Relaxed structures: Fm-3m Ba2MgWO6(110) on I-42d CuInSe2(110)

2 cells of Ba2MgWO6(110) on 2 of CuInSe2(110), with [001] along [1-10]; the film is strained by +1.7% and +1.3% in the plane and −0.6% along its normal. The learned potential PET-MAD placed the film on the substrate, for up to three pairs of terminations. DFT then relaxed up to 6 Å on each side of the interface, with the rest of the substrate held and the rest of the film rigid, and the same atoms of each slab alone.

The interface (28 Ba, 22 Cu, 22 In, 14 Mg, 84 O, 44 Se and 14 W atoms), relaxed in r2SCAN+rVV10:
228
Lattice="4.7131 6.689 0 -9.4933 6.689 0 0 0 56" pbc="T T F"
Se -6.941 7.616 6.858
Se 0.162 7.616 6.858
Se -2.388 4.078 7.024
Se -4.778 10.767 7.024
In -9.012 6.515 7.729
In -1.908 6.515 7.729
Cu -6.826 9.763 7.746
Cu 0.277 9.763 7.746
Cu -6.184 6.815 8.967
Cu 0.919 6.815 8.967
Se -5.91 4.343 9.07
Se 1.193 4.343 9.07
In -1.187 3.265 9.171
In -3.577 9.954 9.171
Se -3.761 7.378 9.302
Se 3.342 7.378 9.302
Se -7.209 7.451 11.07
Se -0.106 7.451 11.07
In -4.744 3.377 11.194
In 2.359 3.377 11.194
Cu -2.399 6.683 11.177
Cu 4.705 6.683 11.177
Se -2.302 4.273 11.328
Se -4.692 10.962 11.328
Se -1.115 0.937 13.118
Se -3.506 7.626 13.118
Cu -1.195 3.345 13.242
In -5.942 6.689 13.242
In 1.161 6.689 13.242
Cu -3.585 10.034 13.242
Se 1.099 4.08 13.366
Se -1.291 10.769 13.366
Se -2.453 4.08 15.164
Se -4.843 10.769 15.164
In 0 0 15.288
Cu -4.747 3.344 15.288
Cu 2.357 3.344 15.288
In -2.39 6.689 15.288
Se -7.057 7.626 15.411
Se 0.046 7.626 15.411
Se -5.862 4.282 17.21
Se 1.241 4.282 17.21
In -1.195 3.345 17.333
Cu -5.942 6.689 17.333
Cu 1.161 6.689 17.333
In -3.585 10.034 17.333
Se -3.648 7.424 17.457
Se 3.455 7.424 17.457
Se -7.199 7.424 19.255
Se -0.096 7.424 19.255
Cu 0 0 19.379
In -4.747 3.344 19.379
In 2.357 3.344 19.379
Cu -2.39 6.689 19.379
Se -2.31 4.282 19.503
Se -4.701 10.971 19.503
Se -1.115 0.937 21.301
Se -3.506 7.626 21.301
Cu -1.195 3.345 21.425
In -5.942 6.689 21.425
In 1.161 6.689 21.425
Cu -3.585 10.034 21.425
Se 1.099 4.08 21.548
Se -1.291 10.769 21.548
Se -2.435 4.093 23.35
Se -4.876 10.752 23.316
In -4.758 13.354 23.443
Cu 2.314 3.388 23.516
In -2.459 6.7 23.517
Cu -0.012 10.017 23.502
Se 0.003 7.603 23.587
Se -7.064 7.667 23.578
Se -5.994 4.426 25.236
In -1.035 3.396 25.464
Se 1.36 4.323 25.521
Se 3.36 7.494 25.506
In -3.62 9.989 25.472
Cu 1.058 6.739 25.592
Cu -5.99 6.837 25.566
Se -3.659 7.407 25.747
In 0.233 9.633 26.63
Cu -9.222 6.602 26.861
Se -2.418 4.177 27.521
Cu -2.312 6.612 27.586
Se -7.152 7.24 27.608
Se -0.032 7.362 27.608
In -6.921 9.778 27.551
Se -4.64 11.056 27.599
O 2.026 3.537 29.534
O -2.767 6.869 29.531
O -0.277 5.122 29.671
O -5.031 8.51 29.665
W -3.877 7.67 30.739
W 0.864 4.335 30.788
O -0.232 2.672 30.904
Ba -2.593 4.448 30.863
O 2.051 5.926 30.911
O -5.003 6.018 30.9
Ba -0.416 7.551 30.868
Ba -7.323 7.768 30.889
O -2.687 9.282 30.902
Ba -5.126 10.88 30.912
Mg 3.251 7.654 31.141
Mg -1.504 11.004 31.148
O 2.059 3.487 32.233
O -2.686 6.829 32.227
O -0.2 5.08 32.288
O 4.534 6.749 32.296
O -4.958 8.432 32.293
O 1.963 8.564 32.269
O -0.206 10.094 32.281
O -2.789 11.907 32.284
Ba -0.234 2.68 33.686
O -2.711 4.206 33.71
Ba 2.048 5.921 33.689
Ba -4.972 6.04 33.672
Mg -1.476 5.979 33.69
O -7.467 7.552 33.727
O -0.221 7.742 33.712
Mg -6.216 9.316 33.692
Ba -2.709 9.251 33.674
W 0.885 9.322 33.709
O -4.974 11.091 33.725
W -3.862 12.666 33.724
O 4.499 6.772 35.044
O 2.019 8.524 35.028
O -0.242 10.115 35.033
O -2.731 11.868 35.038
O 2.018 3.513 35.183
O -0.215 5.094 35.186
O -2.728 6.857 35.183
O -4.962 8.439 35.186
O -0.21 2.712 36.546
Ba -2.646 4.308 36.548
W 0.902 4.304 36.547
O 2.015 5.895 36.546
O -4.957 6.057 36.546
W -3.845 7.648 36.547
Ba -0.296 7.645 36.548
Mg 3.258 7.648 36.548
Ba -7.393 7.652 36.548
O -2.731 9.24 36.546
Ba -5.043 10.989 36.548
Mg -1.489 10.993 36.548
O 2.016 3.512 37.911
O -0.209 5.094 37.914
O -2.731 6.856 37.911
O -4.956 8.438 37.914
O 4.515 6.767 38.023
O 2.002 8.53 38.021
O -0.232 10.111 38.023
O -2.745 11.874 38.021
Ba -0.28 2.628 39.385
O -2.715 4.223 39.383
Ba -5.026 5.972 39.385
Mg -1.472 5.976 39.385
Ba 2.084 5.98 39.385
O -7.461 7.567 39.383
O -0.227 7.729 39.384
Mg -6.218 9.32 39.385
Ba -2.663 9.325 39.385
W 0.885 9.32 39.385
O -4.973 11.074 39.384
W -3.862 12.665 39.385
O 1.999 8.529 40.748
O -2.748 11.873 40.748
O 4.521 6.766 40.751
O -0.226 10.11 40.751
O 2.018 3.513 40.858
O -0.215 5.094 40.861
O -2.728 6.857 40.858
O -4.962 8.439 40.861
O -0.21 2.712 42.221
Ba -2.646 4.308 42.222
W 0.902 4.304 42.222
O 2.015 5.895 42.221
O -4.957 6.057 42.221
W -3.845 7.648 42.222
Ba -0.296 7.645 42.223
Mg 3.258 7.648 42.222
Ba -7.393 7.652 42.222
O -2.731 9.24 42.221
Ba -5.043 10.989 42.223
Mg -1.489 10.993 42.222
O 2.016 3.512 43.586
O -0.209 5.094 43.588
O -2.731 6.856 43.586
O -4.956 8.438 43.588
O 4.515 6.767 43.698
O 2.002 8.53 43.696
O -0.232 10.111 43.698
O -2.745 11.874 43.696
O -2.715 4.207 45.049
O -7.461 7.552 45.049
O -0.228 7.746 45.047
W 0.885 9.321 45.035
O -4.975 11.091 45.047
W -3.861 12.666 45.035
Ba -0.224 2.705 45.087
Ba 2.031 5.907 45.084
Ba -4.971 6.049 45.087
Mg -1.473 5.977 45.065
Mg -6.219 9.321 45.065
Ba -2.715 9.251 45.084
O 2.036 3.505 46.499
O -0.232 5.105 46.502
O 4.555 6.734 46.472
O -2.71 6.849 46.499
O -4.979 8.449 46.502
O 1.966 8.554 46.464
O -0.192 10.079 46.472
O -2.78 11.899 46.464
Mg 3.261 7.65 47.572
Mg -1.486 10.994 47.572
O -0.261 2.658 47.887
Ba -2.527 4.473 47.875
O -5.008 6.003 47.887
O 2.061 5.952 47.888
Ba -0.411 7.48 47.874
Ba -7.274 7.817 47.875
O -2.685 9.297 47.888
Ba -5.158 10.825 47.874
W 0.903 4.307 48.046
W -3.844 7.651 48.046
O 2.06 3.489 49.144
O -0.253 5.119 49.149
O -2.687 6.834 49.144
O -4.999 8.464 49.149

The strained slab of Fm-3m Ba2MgWO6(110) alone (28 Ba, 14 Mg, 84 O and 14 W atoms), relaxed in r2SCAN+rVV10:
140
Lattice="4.7131 6.689 0 -9.4933 6.689 0 0 0 33.6" pbc="T T F"
O 2.055 3.484 7.025
O -0.252 5.11 7.025
O -2.692 6.829 7.025
O -4.999 8.454 7.025
W 0.902 4.297 8.124
W -3.845 7.642 8.124
O -0.258 2.651 8.292
Ba -2.537 4.457 8.315
O 2.061 5.943 8.292
O -5.005 5.996 8.292
Ba -0.406 7.481 8.315
Ba -7.284 7.802 8.315
O -2.686 9.287 8.292
Ba -5.153 10.826 8.315
Mg 3.259 7.642 8.602
Mg -1.488 10.986 8.602
O 2.039 3.496 9.68
O -0.236 5.099 9.681
O 4.553 6.729 9.697
O -2.708 6.841 9.68
O -4.983 8.443 9.681
O 1.963 8.553 9.697
O -0.194 10.073 9.697
O -2.784 11.898 9.697
Ba -0.224 2.7 11.089
O -2.717 4.202 11.128
Ba 2.027 5.895 11.09
Ba -4.971 6.044 11.089
Mg -1.472 5.969 11.113
O -7.464 7.547 11.128
O -0.227 7.736 11.129
Ba -2.72 9.239 11.09
Mg -6.219 9.314 11.113
W 0.885 9.314 11.136
O -4.973 11.081 11.129
W -3.862 12.658 11.136
O 4.501 6.765 12.451
O 2.016 8.518 12.45
O -0.246 10.109 12.451
O -2.731 11.863 12.45
O 2.018 3.506 12.602
O -0.216 5.087 12.605
O -2.729 6.85 12.602
O -4.963 8.432 12.605
O -0.211 2.705 13.965
Ba -2.647 4.301 13.967
W 0.901 4.297 13.966
O 2.014 5.888 13.965
O -4.957 6.05 13.965
Ba -7.394 7.645 13.967
W -3.846 7.641 13.966
Ba -0.297 7.638 13.967
Mg 3.257 7.641 13.967
O -2.732 9.233 13.965
Ba -5.044 10.982 13.967
Mg -1.49 10.986 13.967
O 2.015 3.505 15.33
O -0.21 5.087 15.333
O -2.732 6.849 15.33
O -4.957 8.431 15.333
O 4.514 6.76 15.443
O 2.001 8.523 15.44
O -0.233 10.104 15.443
O -2.746 11.867 15.44
Ba -0.28 2.621 16.805
O -2.716 4.216 16.802
Ba -5.027 5.965 16.805
Mg -1.473 5.969 16.804
Ba 2.083 5.973 16.804
O -7.462 7.56 16.802
O -0.228 7.722 16.803
Mg -6.219 9.313 16.804
Ba -2.664 9.318 16.804
W 0.884 9.313 16.804
O -4.974 11.067 16.803
W -3.863 12.658 16.804
O 4.52 6.759 18.17
O 1.998 8.522 18.167
O -0.227 10.103 18.17
O -2.749 11.866 18.167
O 2.018 3.506 18.277
O -0.216 5.087 18.28
O -2.729 6.85 18.277
O -4.963 8.432 18.28
O -0.211 2.705 19.64
Ba -2.647 4.301 19.642
W 0.901 4.297 19.641
O 2.014 5.888 19.64
O -4.957 6.05 19.64
Ba -7.394 7.645 19.642
W -3.846 7.641 19.641
Ba -0.297 7.638 19.642
Mg 3.257 7.641 19.642
O -2.732 9.233 19.64
Ba -5.044 10.982 19.642
Mg -1.49 10.986 19.642
O 2.015 3.505 21.005
O -0.21 5.087 21.008
O -2.732 6.849 21.005
O -4.957 8.431 21.008
O 4.514 6.76 21.117
O 2.001 8.523 21.115
O -0.233 10.104 21.117
O -2.746 11.867 21.115
Ba -0.225 2.698 22.506
O -2.716 4.2 22.469
Ba 2.03 5.9 22.504
Ba -4.972 6.042 22.506
Mg -1.474 5.97 22.485
O -7.462 7.545 22.469
O -0.229 7.739 22.466
Ba -2.716 9.244 22.504
Mg -6.22 9.314 22.485
W 0.884 9.314 22.455
O -4.976 11.084 22.466
W -3.862 12.659 22.455
O 2.035 3.498 23.918
O -0.233 5.098 23.922
O 4.554 6.727 23.891
O -2.711 6.842 23.918
O -4.98 8.442 23.922
O 1.966 8.547 23.883
O -0.193 10.072 23.891
O -2.781 11.892 23.883
Mg 3.26 7.643 24.991
Mg -1.487 10.987 24.991
O -0.262 2.651 25.306
Ba -2.528 4.466 25.294
O 2.06 5.945 25.308
O -5.009 5.996 25.306
Ba -0.412 7.473 25.293
Ba -7.274 7.81 25.294
O -2.686 9.29 25.308
Ba -5.158 10.818 25.293
W 0.902 4.3 25.465
W -3.845 7.644 25.465
O 2.059 3.482 26.564
O -0.253 5.112 26.568
O -2.688 6.827 26.564
O -5 8.457 26.568
